Relaxed structures: Pnma TiSi(001) on Fm-3m TaN(100)

5 cells of TiSi(001) on 12 of TaN(100), with [120] along [01-2]; the film is strained by +0.8% and −2.8% in the plane and +0.5% along its normal. The learned potential PET-MAD placed the film on the substrate, for up to three pairs of terminations. DFT then relaxed up to 6 Å on each side of the interface, with the rest of the substrate held and the rest of the film rigid, and the same atoms of each slab alone.

The interface (72 N, 50 Si, 72 Ta and 50 Ti atoms), relaxed in r2SCAN+rVV10:
244
Lattice="3.1032 9.3095 0 -12.4126 0 0 0 0 38.4" pbc="T T F"
N -9.587 3.003 6.939
N -6.484 3.003 6.939
N -3.381 3.003 6.939
N -0.277 3.003 6.939
N -9.587 6.106 6.939
N -6.484 6.106 6.939
N -3.381 6.106 6.939
N -0.277 6.106 6.939
N -6.484 9.209 6.939
N -3.381 9.209 6.939
N -0.277 9.209 6.939
N 2.826 9.209 6.939
Ta -11.14 1.448 7.3
Ta -8.037 1.448 7.3
Ta -4.934 1.448 7.3
Ta -1.831 1.448 7.3
Ta -8.037 4.551 7.3
Ta -4.934 4.551 7.3
Ta -1.831 4.551 7.3
Ta 1.272 4.551 7.3
Ta -8.037 7.654 7.3
Ta -4.934 7.654 7.3
Ta -1.831 7.654 7.3
Ta 1.272 7.654 7.3
Ta -9.547 3.025 9.225
Ta -6.444 3.025 9.225
Ta -3.341 3.025 9.225
Ta -0.238 3.025 9.225
Ta -9.547 6.128 9.225
Ta -6.444 6.128 9.225
Ta -3.341 6.128 9.225
Ta -0.238 6.128 9.225
Ta -6.444 9.231 9.225
Ta -3.341 9.231 9.225
Ta -0.238 9.231 9.225
Ta 2.865 9.231 9.225
N -11.098 1.476 9.477
N -7.995 1.476 9.477
N -4.892 1.476 9.477
N -1.789 1.476 9.477
N -7.995 4.58 9.477
N -4.892 4.58 9.477
N -1.789 4.58 9.477
N 1.314 4.58 9.477
N -7.995 7.683 9.477
N -4.892 7.683 9.477
N -1.789 7.683 9.477
N 1.314 7.683 9.477
N -9.61 3.011 11.48
N -6.507 3.011 11.48
N -3.404 3.011 11.48
N -0.301 3.011 11.48
N -9.61 6.114 11.48
N -6.507 6.114 11.48
N -3.404 6.114 11.48
N -0.301 6.114 11.48
N -6.507 9.217 11.48
N -3.404 9.217 11.48
N -0.301 9.217 11.48
N 2.802 9.217 11.48
Ta -11.154 1.462 11.691
Ta -8.05 1.462 11.691
Ta -4.947 1.462 11.691
Ta -1.844 1.462 11.691
Ta -8.05 4.565 11.691
Ta -4.947 4.565 11.691
Ta -1.844 4.565 11.691
Ta 1.259 4.565 11.691
Ta -8.05 7.668 11.691
Ta -4.947 7.668 11.691
Ta -1.844 7.668 11.691
Ta 1.259 7.668 11.691
Ta -3.194 0.006 13.658
Ta -6.281 3.05 13.713
Ta -3.477 3.01 13.738
Ta -0.103 3.009 13.689
Ta -9.711 3.064 13.732
Ta -9.406 6.097 13.684
Ta -6.607 6.175 13.685
Ta -6.293 9.202 13.682
Ta 2.685 9.247 13.743
Ta -3.48 9.259 13.744
N -11.075 1.308 13.846
N -8.017 1.656 13.799
N -1.806 4.401 13.814
N -4.887 4.774 13.761
Ta -0.397 6.097 13.754
Ta -3.205 6.184 13.761
N 1.286 7.525 13.81
N -1.759 7.893 13.756
N -4.91 1.344 13.945
N -7.977 4.432 13.918
N 1.288 4.729 13.945
N -8.045 7.848 13.875
N -1.774 1.643 13.975
N -4.882 7.546 13.955
N -0.306 9.227 15.848
Ta -7.965 1.403 15.925
N -6.447 3.004 15.919
N -0.322 3.089 15.916
Ta -4.889 4.465 15.853
N -6.479 6.003 15.873
N -9.555 6.245 15.921
Ta -1.769 7.571 15.857
Ta 1.231 7.739 15.948
N -6.453 9.294 15.896
Ta -11.182 1.521 15.999
N -9.535 2.953 15.988
N -3.342 3.014 15.976
Ta -1.853 4.653 15.971
N -0.213 6.067 15.98
N -3.439 6.163 16.033
N -3.341 9.159 15.988
N 2.849 9.219 15.969
Ta -8.141 4.585 16.121
Ta -7.861 7.674 16.051
Ta -4.869 1.454 16.213
Ta -1.852 1.482 16.217
Ta 1.387 4.577 16.167
Ta -5.016 7.688 16.207
N -1.712 7.612 17.926
N -10.974 1.238 18.041
N -7.769 1.611 18.024
N -4.942 4.558 17.968
N 1.197 7.554 18.044
Ta -3.281 0.009 18.107
Ta -0.135 2.954 18.133
N -1.825 4.66 18.073
Ta -9.689 6.007 18.139
Ta -6.308 6.276 18.078
N -8.196 7.684 18.075
Ta -6.373 0.022 18.224
N -7.895 4.712 18.213
Ta -9.489 2.81 18.295
N 1.077 4.675 18.337
Ta -3.406 6.201 18.338
Ta -0.461 0.035 18.412
N -4.85 1.671 18.375
N -1.978 1.875 18.375
N -5.022 8.024 18.36
Ta -6.507 3.169 18.756
Ta -0.438 6.188 18.855
Ta -3.553 3.294 18.98
Ta -6.95 8.969 19.124
Si -11.458 1.673 20.257
Si -5.223 5.353 20.343
Ti -7.744 5.801 20.331
Ti -4.682 0.692 20.376
Ti -10.813 4.156 20.357
Si -2.198 7.421 20.394
Ti -4.601 7.887 20.398
Ti -1.494 2.075 20.469
Si 0.846 8.922 20.47
Si -8.417 3.291 20.578
Si -10.062 6.47 21.171
Si -7.003 0.899 21.257
Si -0.694 4.439 21.335
Si -3.717 2.693 21.515
Ti -3.064 5.198 21.527
Si -6.871 8.098 21.485
Ti -9.263 8.915 21.474
Ti -9.442 1.311 21.635
Ti -6.127 3.336 21.557
Ti -0.108 6.936 21.627
Ti -2.647 0.599 22.846
Ti 0.499 2.404 22.801
Ti -8.85 4.294 22.835
Si 1.157 4.95 22.841
Ti -5.722 6.141 22.818
Si -8.224 6.76 22.845
Ti -2.622 8.035 22.838
Si -5.111 1.241 22.881
Si -1.906 3.088 22.941
Si -5.029 8.678 22.906
Si -0.4 0.271 23.957
Si -9.713 2.138 24.002
Si -6.607 4.004 23.977
Ti -1.05 5.231 24.049
Si -3.49 5.875 23.974
Si -0.403 7.744 23.995
Ti -7.286 8.916 24.043
Ti -7.291 1.503 24.076
Ti -4.161 3.376 24.063
Ti 2.014 7.08 24.051
Ti -4.666 0.505 25.323
Ti -1.557 2.349 25.345
Ti -10.874 4.223 25.313
Ti -7.77 6.088 25.312
Ti -4.668 7.936 25.33
Si -11.546 1.714 25.419
Si -8.442 3.576 25.419
Si -5.339 5.438 25.419
Si -2.236 7.3 25.419
Si 0.867 9.162 25.419
Si -6.892 0.784 26.486
Si -3.788 2.646 26.486
Si -0.685 4.508 26.486
Si -9.995 6.369 26.486
Si -6.892 8.231 26.486
Ti -9.316 1.428 26.567
Ti -6.213 3.289 26.567
Ti -3.11 5.151 26.567
Ti -0.007 7.013 26.567
Ti -9.316 8.875 26.567
Ti -2.634 0.588 27.851
Si -5.057 1.221 27.897
Ti 0.469 2.45 27.851
Si -1.954 3.082 27.897
Ti -8.841 4.312 27.851
Si 1.149 4.944 27.897
Ti -5.738 6.174 27.851
Si -8.16 6.806 27.897
Ti -2.634 8.036 27.851
Si -5.057 8.668 27.897
Si -0.41 0.305 28.994
Ti -7.294 1.524 29.026
Si -9.72 2.167 28.994
Ti -4.191 3.385 29.026
Si -6.617 4.029 28.994
Ti -1.088 5.247 29.026
Si -3.513 5.89 28.994
Ti 2.015 7.109 29.026
Si -0.41 7.752 28.994
Ti -7.294 8.971 29.026
Ti -4.665 0.52 30.303
Ti -1.561 2.382 30.303
Ti -10.871 4.244 30.303
Ti -7.768 6.106 30.303
Ti -4.665 7.968 30.303
Si -11.555 1.737 30.549
Si -8.452 3.599 30.549
Si -5.349 5.46 30.549
Si -2.246 7.322 30.549
Si 0.858 9.184 30.549
Ti -9.223 1.258 31.394
Ti -6.119 3.12 31.394
Ti -3.016 4.982 31.394
Ti 0.087 6.844 31.394
Ti -9.223 8.706 31.394
Si -6.841 0.726 31.491
Si -3.738 2.588 31.491
Si -0.635 4.45 31.491
Si -9.944 6.312 31.491
Si -6.841 8.174 31.491

The strained slab of Pnma TiSi(001) alone (50 Si and 50 Ti atoms), relaxed in r2SCAN+rVV10:
100
Lattice="3.1032 9.3095 0 -12.4126 0 0 0 0 25.6" pbc="T T F"
Si -11.565 1.72 7.205
Si -8.462 3.583 7.205
Si -5.359 5.444 7.205
Si -2.256 7.307 7.206
Si 0.847 9.168 7.205
Ti -4.639 0.385 7.31
Ti -1.536 2.247 7.31
Ti -10.846 4.108 7.31
Ti -7.742 5.97 7.31
Ti -4.639 7.832 7.31
Si -6.959 0.84 8.179
Si -3.856 2.702 8.179
Si -0.753 4.564 8.179
Si -10.062 6.425 8.18
Si -6.959 8.288 8.179
Ti -9.402 1.535 8.438
Ti -6.299 3.397 8.438
Ti -3.195 5.259 8.437
Ti -0.092 7.12 8.437
Ti -9.402 8.982 8.437
Ti -2.701 0.655 9.698
Si -5.134 1.3 9.727
Ti 0.402 2.517 9.698
Si -2.031 3.162 9.727
Ti -8.908 4.379 9.698
Si 1.072 5.024 9.727
Ti -5.805 6.241 9.698
Si -8.237 6.886 9.727
Ti -2.702 8.103 9.698
Si -5.134 8.748 9.727
Si -0.472 0.362 10.844
Si -9.781 2.224 10.844
Si -6.678 4.086 10.844
Si -3.575 5.948 10.844
Si -0.472 7.81 10.844
Ti -7.354 1.581 10.873
Ti -4.251 3.443 10.873
Ti -1.147 5.305 10.873
Ti 1.956 7.167 10.873
Ti -7.354 9.029 10.873
Ti -4.736 0.575 12.173
Ti -1.633 2.437 12.173
Ti -10.942 4.299 12.173
Ti -7.839 6.161 12.173
Ti -4.736 8.023 12.173
Si -11.617 1.791 12.266
Si -8.514 3.653 12.266
Si -5.411 5.515 12.266
Si -2.308 7.377 12.266
Si 0.795 9.239 12.266
Si -6.963 0.861 13.333
Si -3.86 2.723 13.333
Si -0.757 4.585 13.333
Si -10.066 6.446 13.333
Si -6.963 8.308 13.333
Ti -9.388 1.504 13.414
Ti -6.285 3.366 13.414
Ti -3.182 5.228 13.414
Ti -0.079 7.09 13.414
Ti -9.388 8.952 13.414
Ti -2.706 0.665 14.698
Si -5.129 1.297 14.744
Ti 0.397 2.527 14.698
Si -2.026 3.159 14.744
Ti -8.912 4.389 14.698
Si 1.077 5.021 14.744
Ti -5.809 6.251 14.698
Si -8.232 6.883 14.744
Ti -2.706 8.113 14.698
Si -5.129 8.745 14.744
Si -0.482 0.382 15.841
Si -9.791 2.244 15.841
Si -6.688 4.106 15.841
Si -3.585 5.967 15.841
Si -0.482 7.829 15.841
Ti -7.366 1.601 15.873
Ti -4.263 3.462 15.873
Ti -1.16 5.324 15.873
Ti 1.944 7.186 15.873
Ti -7.366 9.048 15.873
Ti -4.736 0.597 17.151
Ti -1.633 2.459 17.151
Ti -10.943 4.321 17.151
Ti -7.839 6.183 17.151
Ti -4.736 8.045 17.151
Si -11.627 1.814 17.396
Si -8.524 3.675 17.396
Si -5.42 5.537 17.396
Si -2.317 7.399 17.396
Si 0.786 9.261 17.396
Ti -9.294 1.335 18.241
Ti -6.191 3.197 18.241
Ti -3.088 5.059 18.241
Ti 0.015 6.92 18.241
Ti -9.294 8.782 18.241
Si -6.913 0.803 18.338
Si -3.809 2.665 18.338
Si -0.706 4.527 18.338
Si -10.016 6.389 18.338
Si -6.913 8.251 18.338
